Relaxed structures: Ir(111) on Bi2O3(−101) (bismite structure)

The metal film is strained to fit the substrate, and the learned potential PET-MAD placed it. DFT then relaxed the substrate's upper half and the film's two nearest planes, with the rest of the film rigid.

The substrate's slab alone (32 Bi and 48 O atoms), relaxed in r2SCAN+rVV10:
80
Lattice="0 8.0783 0 -14.983 0 0 0 0 28.9606" pbc="T T F"
Bi -13.706 2.805 5.5
Bi -6.214 2.805 5.5
Bi -10.606 0.269 5.749
Bi -3.114 0.269 5.749
O -11.28 2.321 5.659
O -3.788 2.321 5.659
Bi -10.44 4.333 5.652
Bi -2.949 4.333 5.652
O -12.871 4.674 5.866
O -5.379 4.674 5.866
Bi -14.774 6.964 5.895
Bi -7.282 6.964 5.895
O -8.316 3.661 6.013
O -0.825 3.661 6.013
O -8.345 0.761 6.08
O -0.854 0.761 6.08
O -12.821 7.915 6.366
O -5.329 7.915 6.366
O -9.464 6.319 6.51
O -1.972 6.319 6.51
O -13.873 2.402 7.571
O -6.381 2.402 7.571
O -10.638 0.461 7.842
O -3.147 0.461 7.842
Bi -8.614 2.328 7.797
Bi -1.123 2.328 7.797
O -10.485 4.21 7.813
O -2.994 4.21 7.813
O -14.635 6.73 7.961
O -7.144 6.73 7.961
Bi -13.15 4.733 8.411
Bi -5.659 4.733 8.411
Bi -12.707 0.233 8.463
Bi -5.216 0.233 8.463
Bi -9.391 5.94 8.602
Bi -1.9 5.94 8.602
O -7.775 4.432 9.211
O -0.283 4.432 9.211
O -12.043 6.463 9.43
O -4.551 6.463 9.43
O -1.217 1.821 10.373
O -8.69 1.82 10.488
O -12.728 3.891 10.478
O -5.203 3.93 10.479
Bi -3.366 2.211 10.967
Bi -10.877 1.983 11.092
O -2.522 4.178 11.183
Bi -0.388 7.944 11.246
Bi -7.332 3.564 11.285
Bi -0.056 3.563 11.256
Bi -7.838 7.983 11.35
Bi -4.198 5.639 11.631
O -13.688 1.353 11.655
O -6.103 1.51 11.726
Bi -11.985 5.529 11.722
O -2.574 7.91 11.79
O -10.108 3.91 11.865
O -9.985 7.92 11.887
O -14.298 5.843 11.965
O -6.75 5.857 12.029
O -3.227 2.192 13.097
O -11.218 1.842 13.178
O -0.318 0.051 13.369
O -7.746 0.231 13.468
O -12.606 4.409 13.543
O -4.841 4.453 13.545
Bi -13.407 1.27 13.722
O -2.241 5.834 13.692
O -4.856 7.59 13.71
Bi -5.935 1.332 13.793
O -7.757 3.669 13.796
O -0.566 3.67 13.799
O -12.398 7.458 13.757
O -9.568 5.893 13.937
Bi -2.633 7.941 13.886
Bi -9.944 3.855 14.013
Bi -10.242 7.899 13.998
Bi -14.367 5.509 14.051
Bi -6.625 5.55 14.069
Bi -2.679 3.889 14.347

The strained film alone (72 Ir atoms), relaxed in r2SCAN+rVV10:
72
Lattice="0 8.0783 0 -14.983 0 0 0 0 28.9606" pbc="T T F"
Ir -10.368 1.174 16.796
Ir -5.374 1.176 16.795
Ir -0.38 1.175 16.795
Ir -12.652 2.577 16.812
Ir -7.659 2.58 16.811
Ir -2.659 2.579 16.812
Ir -10.155 3.811 16.812
Ir -5.159 3.811 16.812
Ir -0.158 3.811 16.811
Ir -12.866 5.214 16.797
Ir -7.873 5.214 16.795
Ir -2.881 5.215 16.795
Ir -10.152 6.618 16.812
Ir -5.159 6.619 16.812
Ir -0.162 6.617 16.812
Ir -12.654 7.85 16.811
Ir -2.661 7.849 16.812
Ir -7.654 7.851 16.812
Ir -13.603 1.175 18.93
Ir -8.608 1.175 18.93
Ir -3.613 1.175 18.93
Ir -11.106 5.214 18.93
Ir -6.111 5.214 18.93
Ir -1.117 5.214 18.929
Ir -11.079 2.53 18.953
Ir -6.085 2.53 18.953
Ir -1.09 2.53 18.953
Ir -13.576 3.859 18.954
Ir -8.583 3.859 18.954
Ir -3.587 3.859 18.953
Ir -13.576 6.569 18.954
Ir -8.581 6.569 18.953
Ir -3.588 6.569 18.954
Ir -11.079 7.898 18.953
Ir -6.085 7.899 18.953
Ir -1.091 7.898 18.953
Ir -11.957 1.175 21.082
Ir -6.963 1.175 21.082
Ir -1.969 1.175 21.082
Ir -14.454 2.521 21.082
Ir -9.46 2.521 21.082
Ir -4.466 2.521 21.082
Ir -11.957 3.868 21.082
Ir -6.963 3.868 21.082
Ir -1.969 3.868 21.082
Ir -14.454 5.214 21.082
Ir -9.46 5.214 21.082
Ir -4.466 5.214 21.082
Ir -11.957 6.561 21.082
Ir -6.963 6.561 21.082
Ir -1.969 6.561 21.082
Ir -14.454 7.907 21.082
Ir -9.46 7.907 21.082
Ir -4.466 7.907 21.082
Ir -10.293 1.175 23.296
Ir -5.298 1.175 23.296
Ir -0.304 1.175 23.296
Ir -12.79 2.521 23.296
Ir -7.795 2.521 23.296
Ir -2.801 2.521 23.296
Ir -10.293 3.868 23.296
Ir -5.298 3.868 23.296
Ir -0.304 3.868 23.296
Ir -12.79 5.214 23.296
Ir -7.795 5.214 23.296
Ir -2.801 5.214 23.296
Ir -10.293 6.561 23.296
Ir -5.298 6.561 23.296
Ir -0.304 6.561 23.296
Ir -12.79 7.907 23.296
Ir -7.795 7.907 23.296
Ir -2.801 7.907 23.296

The substrate's slab alone (32 Bi and 48 O atoms), relaxed in r2SCAN+rVV10:
80
Lattice="0 8.0783 0 -14.983 0 0 0 0 28.9606" pbc="T T F"
Bi -13.706 2.805 5.5
Bi -6.214 2.805 5.5
Bi -10.606 0.269 5.749
Bi -3.114 0.269 5.749
O -11.28 2.321 5.659
O -3.788 2.321 5.659
Bi -10.44 4.333 5.652
Bi -2.949 4.333 5.652
O -12.871 4.674 5.866
O -5.379 4.674 5.866
Bi -14.774 6.964 5.895
Bi -7.282 6.964 5.895
O -8.316 3.661 6.013
O -0.825 3.661 6.013
O -8.345 0.761 6.08
O -0.854 0.761 6.08
O -12.821 7.915 6.366
O -5.329 7.915 6.366
O -9.464 6.319 6.51
O -1.972 6.319 6.51
O -13.873 2.402 7.571
O -6.381 2.402 7.571
O -10.638 0.461 7.842
O -3.147 0.461 7.842
Bi -8.614 2.328 7.797
Bi -1.123 2.328 7.797
O -10.485 4.21 7.813
O -2.994 4.21 7.813
O -14.635 6.73 7.961
O -7.144 6.73 7.961
Bi -13.15 4.733 8.411
Bi -5.659 4.733 8.411
Bi -12.707 0.233 8.463
Bi -5.216 0.233 8.463
Bi -9.391 5.94 8.602
Bi -1.9 5.94 8.602
O -7.775 4.432 9.211
O -0.283 4.432 9.211
O -12.043 6.463 9.43
O -4.551 6.463 9.43
O -8.647 1.756 10.455
O -1.155 1.756 10.455
O -12.55 3.868 10.466
O -5.059 3.868 10.466
Bi -10.928 2.132 11
Bi -3.436 2.132 11
Bi -7.817 7.902 11.238
Bi -0.326 7.902 11.238
Bi -14.824 3.424 11.282
Bi -7.333 3.424 11.282
O -13.524 1.398 11.634
O -6.032 1.398 11.634
Bi -11.855 5.668 11.691
Bi -4.364 5.668 11.691
O -9.968 3.924 11.804
O -2.476 3.924 11.804
O -9.915 7.685 11.805
O -2.423 7.685 11.805
O -14.121 5.79 11.998
O -6.63 5.79 11.998
O -11.074 1.813 13.068
O -3.582 1.813 13.068
O -7.694 0.11 13.338
O -0.203 0.11 13.338
O -12.273 4.434 13.554
O -4.782 4.434 13.553
O -12.246 7.379 13.616
O -4.754 7.379 13.616
Bi -13.252 1.187 13.706
Bi -5.761 1.187 13.706
O -7.686 3.562 13.663
O -0.194 3.562 13.663
Bi -10.017 7.834 13.903
Bi -2.526 7.834 13.903
Bi -9.995 3.81 13.972
Bi -2.504 3.81 13.973
O -9.359 5.816 13.997
O -1.868 5.816 13.997
Bi -14.156 5.42 14.068
Bi -6.665 5.42 14.068

The strained film alone (72 Ir atoms), relaxed in r2SCAN+rVV10:
72
Lattice="0 8.0783 0 -14.983 0 0 0 0 28.9606" pbc="T T F"
Ir -10.893 0.506 16.22
Ir -5.898 0.506 16.22
Ir -0.904 0.506 16.22
Ir -13.39 1.852 16.22
Ir -8.395 1.852 16.22
Ir -3.401 1.852 16.22
Ir -10.893 3.198 16.22
Ir -5.898 3.198 16.22
Ir -0.904 3.198 16.22
Ir -13.39 4.545 16.22
Ir -8.395 4.545 16.22
Ir -3.401 4.545 16.22
Ir -10.893 5.891 16.22
Ir -5.898 5.891 16.22
Ir -0.904 5.891 16.22
Ir -13.39 7.237 16.22
Ir -8.395 7.237 16.22
Ir -3.401 7.237 16.22
Ir -14.258 0.507 18.354
Ir -9.263 0.507 18.354
Ir -4.269 0.507 18.354
Ir -11.76 1.853 18.354
Ir -6.766 1.853 18.354
Ir -1.772 1.853 18.354
Ir -14.258 3.2 18.354
Ir -9.263 3.2 18.354
Ir -4.269 3.2 18.354
Ir -11.76 4.546 18.354
Ir -6.766 4.546 18.354
Ir -1.772 4.546 18.354
Ir -14.258 5.893 18.354
Ir -9.263 5.893 18.354
Ir -4.269 5.893 18.354
Ir -11.76 7.239 18.354
Ir -6.766 7.239 18.354
Ir -1.772 7.239 18.354
Ir -12.62 0.509 20.503
Ir -7.626 0.509 20.503
Ir -2.632 0.509 20.503
Ir -10.123 1.855 20.503
Ir -5.129 1.855 20.503
Ir -0.135 1.855 20.503
Ir -12.62 3.202 20.503
Ir -7.626 3.202 20.503
Ir -2.632 3.202 20.503
Ir -10.123 4.548 20.503
Ir -5.129 4.548 20.503
Ir -0.135 4.548 20.503
Ir -12.62 5.894 20.503
Ir -7.626 5.894 20.503
Ir -2.632 5.894 20.503
Ir -10.123 7.241 20.503
Ir -5.129 7.241 20.503
Ir -0.135 7.241 20.503
Ir -10.956 0.509 22.716
Ir -5.961 0.509 22.716
Ir -0.967 0.509 22.716
Ir -13.453 1.855 22.716
Ir -8.458 1.855 22.716
Ir -3.464 1.855 22.716
Ir -10.956 3.202 22.716
Ir -5.961 3.202 22.716
Ir -0.967 3.202 22.716
Ir -13.453 4.548 22.716
Ir -8.458 4.548 22.716
Ir -3.464 4.548 22.716
Ir -10.956 5.894 22.716
Ir -5.961 5.894 22.716
Ir -0.967 5.894 22.716
Ir -13.453 7.241 22.716
Ir -8.458 7.241 22.716
Ir -3.464 7.241 22.716
